Relaxed structures: Fm-3m LiF(100) on P-3m1 MgBr2(0001)

5 cells of LiF(100) on 3 of MgBr2(0001), with [001] along [11-20]; the film is strained by +0.2% and −3.6% in the plane and +1.5% along its normal. The learned potential PET-MAD placed the film on the substrate, for up to three pairs of terminations. DFT then relaxed up to 6 Å on each side of the interface, with the rest of the substrate held and the rest of the film rigid, and the same atoms of each slab alone.

The interface (18 Br, 45 F, 45 Li and 9 Mg atoms), relaxed in r2SCAN+rVV10:
117
Lattice="3.8236 0 0 -1.9118 9.9341 0 0 0 48" pbc="T T F"
Br 1.914 1.105 6.575
Br 0.002 4.416 6.575
Br 1.914 7.728 6.575
Mg 0 0.002 8.078
Mg 1.912 3.314 8.078
Mg 0 6.625 8.078
Br 0.002 2.209 9.573
Br 1.914 5.52 9.573
Br 0.003 8.832 9.573
Br 1.912 1.104 12.833
Br 0 4.415 12.833
Br 1.912 7.726 12.833
Mg 0 0 14.331
Mg 1.912 3.311 14.331
Mg 0 6.623 14.331
Br 0 2.208 15.828
Br 1.912 5.519 15.828
Br 0 8.83 15.828
Br 1.922 1.141 19.095
Br 0.003 4.449 19.092
Br 1.914 7.762 19.093
Mg 0.007 0.038 20.596
Mg 1.919 3.348 20.595
Mg 0.001 6.658 20.591
Br 0.017 2.246 22.101
Br 1.912 5.553 22.094
Br -0.003 8.87 22.095
F 0.596 0.26 25.241
F 0.597 4.243 25.243
Li 2.509 0.261 25.312
Li 0.594 2.252 25.298
F 2.503 2.252 25.255
Li 2.51 4.24 25.312
Li 0.604 6.227 25.329
F 2.518 6.232 25.28
Li -1.308 8.212 25.329
F 0.606 8.206 25.28
Li 0.598 0.268 27.282
F 2.51 0.267 27.291
F 0.596 2.252 27.287
Li 2.508 2.252 27.276
Li 0.598 4.235 27.283
F 2.51 4.237 27.291
F 0.601 6.222 27.303
Li 2.513 6.224 27.288
F -1.311 8.216 27.303
Li 0.601 8.212 27.293
F 0.598 0.268 29.306
Li 2.51 0.267 29.308
Li 0.598 2.252 29.307
F 2.51 2.252 29.305
F 0.599 4.237 29.306
Li 2.51 4.238 29.308
Li 0.599 6.224 29.31
F 2.511 6.225 29.309
Li -1.313 8.213 29.31
F 0.599 8.214 29.309
Li 0.599 0.266 31.321
F 2.511 0.266 31.321
F 0.599 2.252 31.321
Li 2.511 2.252 31.321
Li 0.599 4.239 31.321
F 2.511 4.239 31.321
F 0.599 6.226 31.321
Li 2.511 6.226 31.321
F -1.313 8.213 31.321
Li 0.599 8.213 31.321
F 0.599 0.266 33.333
Li 2.511 0.266 33.333
Li 0.599 2.252 33.333
F 2.511 2.252 33.333
F 0.599 4.239 33.333
Li 2.511 4.239 33.333
Li 0.599 6.226 33.333
F 2.511 6.226 33.333
Li -1.313 8.213 33.333
F 0.599 8.213 33.333
Li 0.599 0.266 35.346
F 2.511 0.266 35.346
F 0.599 2.252 35.346
Li 2.511 2.252 35.346
Li 0.599 4.239 35.346
F 2.511 4.239 35.346
F 0.599 6.226 35.346
Li 2.511 6.226 35.346
F -1.313 8.213 35.346
Li 0.599 8.213 35.346
F 0.599 0.266 37.358
Li 2.511 0.266 37.358
Li 0.599 2.252 37.358
F 2.511 2.252 37.358
F 0.599 4.239 37.358
Li 2.511 4.239 37.358
Li 0.599 6.226 37.358
F 2.511 6.226 37.358
Li -1.313 8.213 37.358
F 0.599 8.213 37.358
Li 0.601 0.267 39.38
F 2.513 0.265 39.373
F 0.601 2.252 39.373
Li 2.513 2.254 39.38
Li 0.601 4.24 39.38
F 2.513 4.239 39.373
F 0.601 6.226 39.373
Li 2.513 6.227 39.38
F -1.311 8.212 39.373
Li 0.601 8.214 39.38
Li 2.514 0.264 41.339
Li 0.602 2.25 41.339
Li 2.514 4.237 41.339
Li 0.602 6.224 41.339
Li -1.31 8.211 41.339
F 0.602 0.266 41.421
F 2.514 2.252 41.421
F 0.602 4.239 41.421
F 2.514 6.226 41.421
F 0.602 8.213 41.421

The strained slab of Fm-3m LiF(100) alone (45 F and 45 Li atoms), relaxed in r2SCAN+rVV10:
90
Lattice="3.8236 0 0 -1.9118 9.9341 0 0 0 30.24" pbc="T T F"
F 0.598 0.266 7.045
F 2.51 2.253 7.044
F 0.598 4.239 7.045
F 2.51 6.227 7.045
F 0.598 8.213 7.045
Li 2.511 0.265 7.104
Li 0.598 2.252 7.104
Li 2.51 4.237 7.104
Li 0.599 6.226 7.105
Li -1.313 8.211 7.104
Li 0.598 0.266 9.067
F 2.51 0.266 9.081
F 0.598 2.253 9.08
Li 2.509 2.252 9.07
Li 0.598 4.239 9.07
F 2.51 4.24 9.08
F 0.598 6.227 9.08
Li 2.51 6.226 9.066
F -1.314 8.213 9.08
Li 0.598 8.213 9.07
F 0.597 0.267 11.095
Li 2.509 0.265 11.095
Li 0.597 2.252 11.096
F 2.509 2.254 11.095
F 0.597 4.24 11.094
Li 2.509 4.24 11.094
Li 0.597 6.226 11.095
F 2.509 6.227 11.094
Li -1.315 8.213 11.094
F 0.597 8.214 11.094
Li 0.596 0.268 13.109
F 2.508 0.268 13.109
F 0.596 2.254 13.109
Li 2.508 2.254 13.109
Li 0.596 4.241 13.109
F 2.508 4.241 13.109
F 0.596 6.228 13.109
Li 2.508 6.228 13.109
F -1.315 8.215 13.109
Li 0.596 8.215 13.109
F 0.596 0.268 15.121
Li 2.508 0.268 15.121
Li 0.596 2.254 15.121
F 2.508 2.254 15.121
F 0.596 4.241 15.121
Li 2.508 4.241 15.121
Li 0.596 6.228 15.121
F 2.508 6.228 15.121
Li -1.315 8.215 15.121
F 0.596 8.215 15.121
Li 0.596 0.268 17.133
F 2.508 0.268 17.133
F 0.596 2.254 17.133
Li 2.508 2.254 17.133
Li 0.596 4.241 17.133
F 2.508 4.241 17.133
F 0.596 6.228 17.133
Li 2.508 6.228 17.133
F -1.315 8.215 17.133
Li 0.596 8.215 17.133
F 0.596 0.268 19.145
Li 2.508 0.268 19.145
Li 0.596 2.254 19.145
F 2.508 2.254 19.145
F 0.596 4.241 19.145
Li 2.508 4.241 19.145
Li 0.596 6.228 19.145
F 2.508 6.228 19.145
Li -1.315 8.215 19.145
F 0.596 8.215 19.145
Li 0.599 0.269 21.168
F 2.51 0.267 21.161
F 0.598 2.254 21.161
Li 2.511 2.256 21.168
Li 0.599 4.242 21.168
F 2.51 4.241 21.161
F 0.598 6.228 21.161
Li 2.511 6.229 21.168
F -1.313 8.214 21.161
Li 0.599 8.216 21.168
Li 2.511 0.266 23.127
Li 0.599 2.252 23.127
Li 2.511 4.239 23.127
Li 0.599 6.226 23.127
Li -1.312 8.213 23.127
F 0.6 0.268 23.209
F 2.511 2.254 23.209
F 0.599 4.241 23.209
F 2.511 6.228 23.209
F 0.6 8.215 23.209
